Relaxed crystal structures

ZnZrN2 (P63/mmc), relaxed in r2SCAN:
{"group": "P6_3/mmc", "cell": {"a": 3.363, "c": 11.51}, "sites": [["N", "4f", "1/3", "2/3", 0.0936], ["Zn", "2c", "1/3", "2/3", 0.25], ["Zr", "2a", 0, 0, 0]]}

BeZrN2 (P63/mmc), relaxed in r2SCAN:
{"group": "P6_3/mmc", "cell": {"a": 3.344, "c": 10.436}, "sites": [["N", "4f", "1/3", "2/3", 0.1044], ["Be", "2c", "1/3", "2/3", 0.25], ["Zr", "2a", 0, 0, 0]]}

Zr (P63/mmc), relaxed in r2SCAN:
{"group": "P6_3/mmc", "cell": {"a": 3.223, "c": 20.848}, "sites": [["Zr", "4f", "1/3", "2/3", 0.6248], ["Zr", "2c", "1/3", "2/3", 0.25], ["Zr", "2a", 0, 0, 0]]}

Zr2CP (P63/mmc), relaxed in r2SCAN:
{"group": "P6_3/mmc", "cell": {"a": 3.468, "c": 12.161}, "sites": [["Zr", "4f", "1/3", "2/3", 0.6048], ["P", "2c", "1/3", "2/3", 0.25], ["C", "2a", 0, 0, 0]]}

CuZrN2 (P63/mmc), relaxed in r2SCAN:
{"group": "P6_3/mmc", "cell": {"a": 3.346, "c": 11.401}, "sites": [["N", "4f", "1/3", "2/3", 0.0928], ["Cu", "2c", "1/3", "2/3", 0.25], ["Zr", "2a", 0, 0, 0]]}
